Relaxed point defects in InP3N6 (I-42d)

Each is one defect in a periodic cell, named by the atoms that it adds and removes. Nearby atoms may have rearranged, and its site needn't be the most stable one. Unless it was free, the lattice is the bulk crystal's, which may come from another functional.

Hf in place of one In atom (HfIn9N60P30, charge +1), relaxed in r2SCAN:
100
Lattice="9.33 -4.665 0 -4.665 -9.33 0 -2.3325 -2.3325 -10.7516" pbc="T T T"
P 2.341 -16.295 -10.73
P -2.325 -11.664 -10.748
P 2.332 -11.702 -10.725
Hf 4.668 -9.335 -10.728
In 0.017 -4.639 -10.682
In -0.009 -9.36 -10.646
N 3.549 -7.677 -9.957
N -3.539 -6.323 -9.958
N -1.144 -12.384 -9.867
N 3.544 -12.423 -9.888
N -3.508 -10.946 -9.867
N -1.138 -7.692 -9.857
N 1.147 -6.297 -9.859
N 5.799 -6.239 -9.89
N -1.131 -2.983 -9.851
N 1.146 -11.018 -9.841
P -0.005 -11.705 -8.865
P 4.67 -11.686 -8.929
P -4.652 -11.622 -8.869
P 0.002 -6.99 -8.879
P 4.672 -6.974 -8.929
N 3.967 -10.411 -8.282
N 5.388 -8.237 -8.27
N -5.36 -10.454 -8.061
N -0.703 -10.507 -8.079
N 0.702 -8.173 -8.08
N -0.705 -5.807 -8.086
N 0.702 -12.864 -8.045
N -3.98 -8.08 -7.975
N 3.981 -5.904 -7.994
N 0.699 -3.47 -8.046
P 0.001 -9.34 -7.253
P 4.676 -9.328 -7.334
P -4.672 -9.302 -7.218
P 4.676 -4.695 -7.216
P -0.01 -4.649 -7.243
N -3.523 -10.006 -6.256
N 1.147 -10.04 -6.28
N 5.792 -10.003 -6.303
N -1.125 -8.639 -6.257
N 3.541 -8.648 -6.336
N 1.125 -5.356 -6.261
N -1.159 -3.952 -6.26
N 3.528 -3.983 -6.256
N 3.522 -13.313 -6.203
N 5.816 -5.385 -6.218
In -0.009 -11.671 -5.378
In 4.685 -11.664 -5.359
P -2.325 -9.324 -5.378
P 2.349 -9.339 -5.422
In 0.013 -7 -5.369
In 4.653 -7.021 -5.375
P -2.347 -4.655 -5.381
P 2.326 -4.667 -5.384
In -0.002 -2.313 -5.403
P 2.331 -14.013 -5.326
N 1.624 -12.807 -4.472
N -1.647 -10.524 -4.501
N 3.035 -10.525 -4.522
N -3.013 -8.129 -4.494
N 1.677 -8.143 -4.535
N -1.646 -5.853 -4.513
N 3.035 -5.858 -4.511
N 1.622 -3.473 -4.512
N 6.296 -8.14 -4.449
N 7.69 -5.881 -4.425
P 2.326 -11.649 -3.516
P -2.315 -6.993 -3.511
P 2.362 -7.012 -3.532
P 2.305 -2.33 -3.523
P 6.993 -7.014 -3.433
N 3.498 -12.351 -2.699
N 5.856 -10.957 -2.676
N 1.163 -10.945 -2.685
N -1.144 -7.7 -2.697
N 3.564 -7.707 -2.746
N 1.195 -6.322 -2.716
N 3.468 -3.019 -2.695
N 1.1 -1.634 -2.741
N 5.894 -6.298 -2.513
N -1.244 -3.055 -2.495
P 4.671 -11.66 -1.883
P -0.029 -11.645 -1.887
P 0.042 -7.016 -1.884
P 4.645 -7.003 -1.826
P 0.014 -2.338 -1.829
N -0.708 -10.509 -0.882
N 3.977 -10.52 -0.9
N 0.723 -8.15 -0.879
N -3.969 -8.146 -0.908
N -0.645 -5.867 -0.91
N 3.914 -5.871 -0.866
N 0.754 -3.466 -0.872
N 5.323 -3.47 -0.914
N 5.355 -8.116 -0.789
N -0.689 -1.221 -0.791
In 2.31 -11.645 -0.098
In -2.303 -7.021 -0.099
P 0.04 -4.677 -0.032
P 4.633 -4.656 -0.031

Hf in place of one In atom (HfIn9N60P30, charge -1), relaxed in r2SCAN:
100
Lattice="9.33 -4.665 0 -4.665 -9.33 0 -2.3325 -2.3325 -10.7516" pbc="T T T"
P -2.331 -11.664 -10.75
P 2.383 -11.657 -10.741
Hf 4.672 -9.329 -10.295
N -1.127 -12.368 -9.884
N 3.545 -12.425 -9.875
N -3.505 -10.965 -9.855
N 1.169 -10.999 -9.858
N -1.101 -7.734 -9.869
N 3.464 -7.58 -9.872
N -3.464 -6.41 -9.869
N 1.104 -6.258 -9.887
N 5.787 -6.223 -9.888
N -1.156 -2.993 -9.878
P -4.664 -11.651 -8.891
P 0.012 -11.68 -8.886
P 4.693 -11.73 -8.928
P 0.008 -7.001 -8.889
P 4.637 -6.924 -8.935
N 4.003 -10.428 -8.271
N 5.335 -8.234 -8.301
N -5.367 -10.499 -8.053
N -0.686 -10.499 -8.08
N -0.702 -5.849 -8.05
N 0.696 -3.511 -8.098
N 0.695 -12.839 -8.044
N -3.985 -8.128 -7.952
N 0.723 -8.15 -8.047
N 3.978 -5.87 -7.957
P 0.013 -9.333 -7.255
P 4.676 -9.324 -7.31
P 0.009 -4.669 -7.257
P 0.008 -13.989 -7.2
P -4.681 -9.348 -7.209
N 1.16 -10.025 -6.271
N 5.817 -10.001 -6.343
N -1.129 -8.669 -6.255
N 3.55 -8.641 -6.321
N 1.152 -5.342 -6.26
N -1.134 -3.965 -6.281
N 3.511 -13.318 -6.232
N -3.533 -10.05 -6.24
N 5.811 -5.359 -6.224
N 3.533 -3.957 -6.224
In 4.693 -11.67 -5.386
P -2.331 -9.348 -5.377
P 2.361 -9.328 -5.405
In 0.03 -7.008 -5.37
P -2.33 -4.666 -5.417
P 2.332 -4.657 -5.359
P 2.33 -13.996 -5.345
In -0.013 -11.637 -5.341
In 4.666 -6.986 -5.327
In -0.017 -2.346 -5.337
N 1.637 -12.787 -4.487
N -1.662 -10.523 -4.466
N 3.042 -10.509 -4.511
N -3.014 -8.155 -4.503
N 6.312 -8.154 -4.521
N 1.701 -8.142 -4.512
N -1.658 -5.869 -4.546
N 3.03 -5.85 -4.48
N 7.687 -5.861 -4.474
N 1.625 -3.474 -4.474
P 2.324 -11.633 -3.524
P -2.323 -7.003 -3.542
P 2.369 -7.009 -3.494
P 6.997 -7.02 -3.506
P 2.291 -2.327 -3.478
N 3.462 -12.332 -2.667
N 5.842 -10.974 -2.71
N 1.141 -10.928 -2.719
N -1.146 -7.694 -2.728
N 1.181 -6.314 -2.713
N 5.815 -6.304 -2.735
N -1.165 -3.069 -2.712
N 3.474 -3.025 -2.681
N 3.521 -7.693 -2.632
N 1.122 -1.645 -2.64
P 4.671 -11.66 -1.883
P -0.025 -11.633 -1.886
P 0.025 -7.015 -1.888
P 4.711 -6.978 -1.819
P -0.058 -2.366 -1.814
N -0.712 -10.501 -0.891
N 4.017 -10.491 -0.907
N -4.012 -8.185 -0.935
N 0.696 -8.168 -0.906
N -0.636 -5.876 -0.909
N 3.976 -5.818 -0.896
N 0.709 -3.501 -0.882
N 5.332 -3.433 -0.908
N 5.422 -8.051 -0.764
N 8.559 -5.961 -0.757
In 2.341 -11.622 -0.123
In -2.321 -7.044 -0.122
In 2.362 -7.032 -0.031
P 0.051 -4.715 -0.01
P 9.284 -4.669 -0.012
P 4.628 -4.611 -0.021
In 2.301 -2.3 -0.021

Hf in place of one In atom (HfIn9N60P30, atomic moments summing to 0.7 μB), loosely relaxed in r2SCAN:
100
Lattice="9.33 -4.665 0 -4.665 -9.33 0 -2.3325 -2.3325 -10.7516" pbc="T T T"
P 2.377 -11.653 -10.749
Hf 4.671 -9.327 -10.294
N -1.132 -12.363 -9.878
N 3.557 -12.423 -9.89
N -3.52 -10.956 -9.874
N 1.165 -10.995 -9.858
N -1.094 -7.743 -9.886
N 3.464 -7.586 -9.873
N -3.452 -6.407 -9.86
N 1.106 -6.258 -9.891
N 5.785 -6.232 -9.897
N -1.154 -2.999 -9.874
P -4.666 -11.652 -8.889
P 0.01 -11.678 -8.88
P 4.702 -11.728 -8.924
P 0.008 -7 -8.895
P 4.635 -6.925 -8.931
N 4.006 -10.428 -8.266
N 5.333 -8.227 -8.278
N -5.367 -10.491 -8.06
N -0.689 -10.494 -8.08
N -0.703 -5.851 -8.052
N 0.7 -3.506 -8.092
N 0.7 -12.835 -8.042
N 0.72 -8.148 -8.047
N 3.979 -5.862 -7.965
N -3.98 -8.125 -7.948
P 0.011 -9.331 -7.254
P 4.674 -9.324 -7.302
P 0.006 -4.669 -7.26
P 0.008 -13.986 -7.202
P -4.68 -9.345 -7.209
N 1.155 -10.03 -6.268
N 5.807 -10.019 -6.326
N 3.548 -8.639 -6.312
N 1.146 -5.346 -6.254
N -1.14 -3.969 -6.282
N 3.514 -13.31 -6.227
N -3.536 -10.047 -6.238
N -1.13 -8.66 -6.25
N 5.809 -5.359 -6.222
N 3.531 -3.956 -6.222
In 4.688 -11.676 -5.401
P -2.337 -9.342 -5.377
P 2.357 -9.331 -5.405
In 0.028 -7.007 -5.4
P -2.329 -4.673 -5.412
P 2.332 -4.658 -5.358
P 2.328 -13.997 -5.343
In -0.013 -11.641 -5.339
In 4.666 -6.985 -5.332
In -0.016 -2.351 -5.343
N 1.635 -12.79 -4.483
N -1.662 -10.52 -4.471
N 3.055 -10.523 -4.522
N 6.304 -8.158 -4.521
N -3.029 -8.139 -4.507
N 1.684 -8.141 -4.515
N -1.642 -5.876 -4.54
N 3.031 -5.858 -4.482
N 7.688 -5.867 -4.48
N 1.624 -3.474 -4.474
P 2.331 -11.641 -3.521
P -2.321 -7.004 -3.532
P 2.36 -7.012 -3.494
P 6.993 -7.02 -3.506
P 2.297 -2.326 -3.48
N 3.478 -12.34 -2.674
N 5.853 -10.967 -2.695
N 1.155 -10.927 -2.718
N -1.156 -7.712 -2.715
N 1.17 -6.314 -2.715
N 5.804 -6.307 -2.745
N -1.166 -3.063 -2.712
N 3.485 -3.021 -2.688
N 3.511 -7.702 -2.636
N 1.133 -1.639 -2.64
P 4.673 -11.655 -1.883
P -0.015 -11.631 -1.889
P 0.019 -7.022 -1.89
P 4.701 -6.982 -1.827
P -0.049 -2.363 -1.825
N -0.704 -10.498 -0.894
N 4.008 -10.49 -0.91
N -3.993 -8.162 -0.918
N 0.71 -8.156 -0.898
N -0.667 -5.893 -0.901
N 3.967 -5.82 -0.897
N 0.702 -3.512 -0.89
N 5.342 -3.433 -0.908
N 5.418 -8.048 -0.765
N 8.576 -5.947 -0.769
In 2.339 -11.617 -0.104
In -2.327 -7.041 -0.098
P 0.005 -9.328 -0.001
In 2.372 -7.034 -0.026
P 0.044 -4.721 -0.012
P 9.294 -4.671 -0.007
P 4.63 -4.61 -0.022
In 2.302 -2.303 -0.029

Hf in place of one In atom (HfIn9N60P30, charge +1), loosely relaxed in HSE06:
100
Lattice="9.33 -4.665 0 -4.665 -9.33 0 -2.3325 -2.3325 -10.7516" pbc="T T T"
P 2.339 -16.295 -10.732
P -2.325 -11.664 -10.748
P 2.337 -11.704 -10.724
In -0.011 -9.36 -10.651
Hf 4.666 -9.338 -10.722
In 0.018 -4.643 -10.681
N 3.553 -7.671 -9.961
N -3.541 -6.329 -9.96
N -1.136 -12.378 -9.877
N 3.55 -12.426 -9.894
N -3.516 -10.952 -9.876
N 1.145 -11.02 -9.853
N -1.133 -7.689 -9.862
N 1.142 -6.304 -9.865
N 5.794 -6.242 -9.9
N -1.13 -2.983 -9.861
P 0 -11.704 -8.873
P 4.665 -11.684 -8.932
P -4.658 -11.622 -8.876
P 0.002 -6.989 -8.88
P 4.674 -6.974 -8.933
N 3.97 -10.41 -8.283
N 5.375 -8.239 -8.271
N -5.352 -10.454 -8.063
N -0.687 -10.507 -8.083
N 0.692 -8.171 -8.077
N -0.694 -5.809 -8.081
N 0.692 -12.864 -8.046
N -3.993 -8.082 -7.98
N 3.993 -5.899 -8
N 0.681 -3.469 -8.048
P 4.672 -9.328 -7.332
P -4.673 -9.303 -7.217
P 0.002 -9.34 -7.25
P 4.675 -4.694 -7.214
P -0.01 -4.649 -7.238
N -3.528 -10.002 -6.251
N 1.142 -10.034 -6.272
N 5.784 -9.996 -6.296
N 3.544 -8.65 -6.329
N -1.12 -8.642 -6.251
N 1.122 -5.351 -6.254
N -1.154 -3.956 -6.251
N 3.528 -13.317 -6.198
N 5.809 -5.379 -6.21
N 3.532 -3.987 -6.25
In -0.007 -11.669 -5.38
In 4.684 -11.664 -5.359
P -2.323 -9.326 -5.38
P 2.349 -9.336 -5.42
In 0.011 -6.999 -5.371
In 4.651 -7.022 -5.375
P -2.349 -4.654 -5.381
P 2.327 -4.668 -5.382
In -0.001 -2.312 -5.399
P 2.331 -14.012 -5.327
N 1.628 -12.8 -4.481
N -1.649 -10.53 -4.509
N 3.03 -10.527 -4.528
N -3.007 -8.124 -4.504
N 1.679 -8.136 -4.54
N 6.3 -8.134 -4.456
N -1.651 -5.856 -4.521
N 3.032 -5.865 -4.517
N 1.627 -3.47 -4.518
N 7.682 -5.887 -4.432
P 2.328 -11.65 -3.52
P -2.314 -6.993 -3.516
P 2.362 -7.012 -3.533
P 2.306 -2.33 -3.527
P 6.995 -7.017 -3.435
N 3.502 -12.342 -2.703
N 1.167 -10.959 -2.68
N 5.856 -10.967 -2.68
N -1.147 -7.689 -2.693
N 3.563 -7.694 -2.739
N 1.194 -6.332 -2.715
N 3.471 -3.005 -2.695
N 1.103 -1.65 -2.735
N 5.899 -6.31 -2.511
N -1.242 -3.048 -2.496
P 4.674 -11.661 -1.882
P -0.026 -11.646 -1.88
P 0.039 -7.013 -1.878
P 4.648 -7.001 -1.821
P 0.014 -2.342 -1.824
N -0.704 -10.516 -0.872
N 3.987 -10.526 -0.895
N -3.972 -8.143 -0.904
N 0.716 -8.142 -0.87
N -0.646 -5.869 -0.9
N 3.917 -5.876 -0.858
N 0.753 -3.462 -0.863
N 5.323 -3.465 -0.903
N 5.352 -8.114 -0.786
N -0.687 -1.225 -0.787
In 2.314 -11.641 -0.096
In -2.307 -7.024 -0.098
P 0.043 -4.677 -0.03
P 4.632 -4.657 -0.032

Hf in place of one In atom (HfIn9N60P30, atomic moments summing to 0.7 μB), loosely relaxed in HSE06:
100
Lattice="9.33 -4.665 0 -4.665 -9.33 0 -2.3325 -2.3325 -10.7516" pbc="T T T"
P 2.382 -11.663 -10.75
Hf 4.671 -9.332 -10.292
N -1.122 -12.36 -9.884
N 3.566 -12.427 -9.897
N -3.527 -10.964 -9.882
N 1.166 -11.003 -9.873
N -1.087 -7.742 -9.886
N 3.468 -7.583 -9.877
N -3.45 -6.416 -9.861
N 1.102 -6.264 -9.895
N 5.783 -6.232 -9.91
N -1.15 -2.995 -9.884
P 0.015 -11.674 -8.888
P 4.702 -11.728 -8.927
P -4.671 -11.65 -8.893
P 0.008 -6.997 -8.894
P 4.64 -6.923 -8.941
N 4.015 -10.423 -8.275
N 5.323 -8.225 -8.281
N -5.359 -10.487 -8.063
N -0.674 -10.481 -8.101
N 0.684 -3.504 -8.095
N 0.689 -12.82 -8.027
N 0.71 -8.137 -8.033
N -0.694 -5.848 -8.049
N 3.99 -5.846 -7.991
N -3.993 -8.125 -7.947
P 0.008 -9.33 -7.253
P 4.673 -9.322 -7.303
P 0.006 -4.665 -7.256
P 0.003 -13.984 -7.202
P -4.684 -9.345 -7.204
N 1.145 -10.025 -6.262
N 5.8 -10.013 -6.32
N 3.552 -8.642 -6.308
N -1.133 -3.972 -6.271
N 3.514 -13.312 -6.22
N -3.546 -10.043 -6.227
N -1.131 -8.665 -6.249
N 5.795 -5.352 -6.214
N 1.143 -5.338 -6.25
N 3.529 -3.962 -6.217
In 4.686 -11.677 -5.396
P -2.338 -9.343 -5.378
P 2.354 -9.329 -5.409
In 0.029 -7.008 -5.419
P -2.328 -4.675 -5.412
P 2.331 -4.66 -5.354
P 2.322 -13.995 -5.343
In -0.015 -11.646 -5.348
In 4.67 -6.987 -5.319
In -0.018 -2.352 -5.323
N -1.641 -5.883 -4.551
N 1.633 -12.78 -4.49
N -1.664 -10.526 -4.481
N 3.046 -10.523 -4.532
N 6.31 -8.158 -4.524
N -3.022 -8.134 -4.515
N 1.682 -8.136 -4.523
N 3.028 -5.866 -4.489
N 7.677 -5.869 -4.487
N 1.629 -3.473 -4.475
P 2.335 -11.638 -3.526
P -2.314 -7.005 -3.536
P 2.357 -7.013 -3.498
P 6.994 -7.021 -3.511
P 2.303 -2.327 -3.484
N 3.496 -12.332 -2.699
N 5.861 -10.974 -2.697
N 1.173 -10.939 -2.694
N -1.159 -7.704 -2.705
N 1.17 -6.325 -2.711
N 5.804 -6.324 -2.746
N -1.154 -3.048 -2.725
N 3.497 -3.007 -2.696
N 3.512 -7.694 -2.64
N 1.141 -1.654 -2.635
P 4.679 -11.656 -1.888
P -0.009 -11.633 -1.88
P 0.018 -7.022 -1.883
P 4.7 -6.984 -1.824
P -0.042 -2.367 -1.82
N -0.699 -10.507 -0.883
N 4.015 -10.5 -0.911
N -3.992 -8.159 -0.919
N 0.708 -8.152 -0.888
N -0.663 -5.898 -0.89
N 3.967 -5.832 -0.885
N 0.706 -3.509 -0.879
N 5.34 -3.434 -0.898
N 5.407 -8.056 -0.767
N 8.591 -5.945 -0.77
In 2.34 -11.616 -0.105
In -2.328 -7.044 -0.098
P 0.006 -9.33 0.001
In 2.368 -7.035 -0.02
P 0.05 -4.723 -0.01
P 9.296 -4.667 -0.01
P 4.628 -4.614 -0.021
In 2.305 -2.305 -0.022

Hf in place of one In atom (HfIn9N60P30, charge -1), relaxed in HSE06:
100
Lattice="9.33 -4.665 0 -4.665 -9.33 0 -2.3325 -2.3325 -10.7516" pbc="T T T"
Hf 4.673 -9.327 -10.195
N 3.554 -12.429 -9.906
N -1.126 -12.35 -9.883
N -3.53 -10.968 -9.874
N 1.166 -10.993 -9.877
N -1.079 -7.75 -9.892
N 3.448 -7.565 -9.862
N 1.091 -6.256 -9.899
N 5.793 -6.222 -9.915
N -1.158 -2.999 -9.888
N -3.431 -6.425 -9.844
P 4.685 -11.704 -8.953
P 4.658 -6.95 -8.966
P -4.682 -11.657 -8.894
P 0.022 -11.672 -8.891
P 0.009 -7.003 -8.898
N 4.007 -10.439 -8.218
N 5.331 -8.224 -8.238
N -5.366 -10.502 -8.051
N -0.668 -10.494 -8.078
N 0.678 -3.514 -8.099
N 0.697 -12.829 -8.047
N -4.009 -8.131 -7.976
N 0.717 -8.144 -8.04
N -0.697 -5.862 -8.041
N 4.013 -5.864 -7.992
P 0.017 -9.33 -7.251
P 4.672 -9.324 -7.278
P 0.004 -4.674 -7.257
P 0.013 -13.994 -7.218
P -4.683 -9.34 -7.219
N 1.149 -10.02 -6.251
N 5.806 -10.019 -6.299
N 3.549 -8.638 -6.284
N 1.147 -5.344 -6.255
N -1.129 -3.98 -6.268
N 3.518 -13.311 -6.223
N -3.542 -10.04 -6.239
N -1.125 -8.664 -6.248
N 5.805 -5.346 -6.218
N 3.537 -3.966 -6.231
In 4.686 -11.677 -5.398
P -2.338 -9.344 -5.383
P 2.353 -9.326 -5.391
In 0.029 -7.007 -5.397
P -2.324 -4.676 -5.403
P 2.337 -4.66 -5.365
P 2.327 -13.99 -5.346
In -0.017 -11.647 -5.347
In 4.672 -6.977 -5.327
In -0.017 -2.349 -5.325
N 1.633 -12.781 -4.491
N -1.665 -10.528 -4.484
N 3.045 -10.523 -4.518
N 6.313 -8.153 -4.532
N -3.019 -8.139 -4.517
N 1.678 -8.135 -4.506
N -1.636 -5.88 -4.537
N 3.024 -5.862 -4.49
N 7.681 -5.864 -4.493
N 1.635 -3.474 -4.488
P 2.328 -11.641 -3.52
P -2.322 -7.005 -3.536
P 2.36 -7.006 -3.49
P 6.996 -7.018 -3.517
P 2.295 -2.329 -3.485
N 5.799 -6.315 -2.772
N 3.476 -12.336 -2.68
N 5.84 -10.975 -2.721
N 1.151 -10.937 -2.716
N -1.164 -7.699 -2.703
N 1.164 -6.32 -2.71
N -1.151 -3.057 -2.749
N 3.487 -3.008 -2.691
N 3.511 -7.68 -2.632
N 1.13 -1.661 -2.646
P 4.672 -11.656 -1.885
P -0.016 -11.631 -1.879
P 0.012 -7.015 -1.879
P 4.72 -6.978 -1.818
P -0.064 -2.368 -1.815
N -0.705 -10.5 -0.886
N 4.009 -10.495 -0.915
N -3.992 -8.163 -0.929
N 0.701 -8.15 -0.891
N -0.662 -5.894 -0.887
N 3.977 -5.821 -0.894
N 0.701 -3.511 -0.886
N 5.338 -3.422 -0.895
N 5.413 -8.048 -0.776
N 8.58 -5.954 -0.776
In 2.343 -11.616 -0.091
In -2.331 -7.043 -0.087
P 0.001 -9.326 0.001
P 4.722 -9.315 -0.014
In 2.38 -7.03 -0.047
P 0.048 -4.719 -0.001
P 9.284 -4.676 -0.028
P 4.63 -4.61 -0.014
In 2.293 -2.306 -0.033
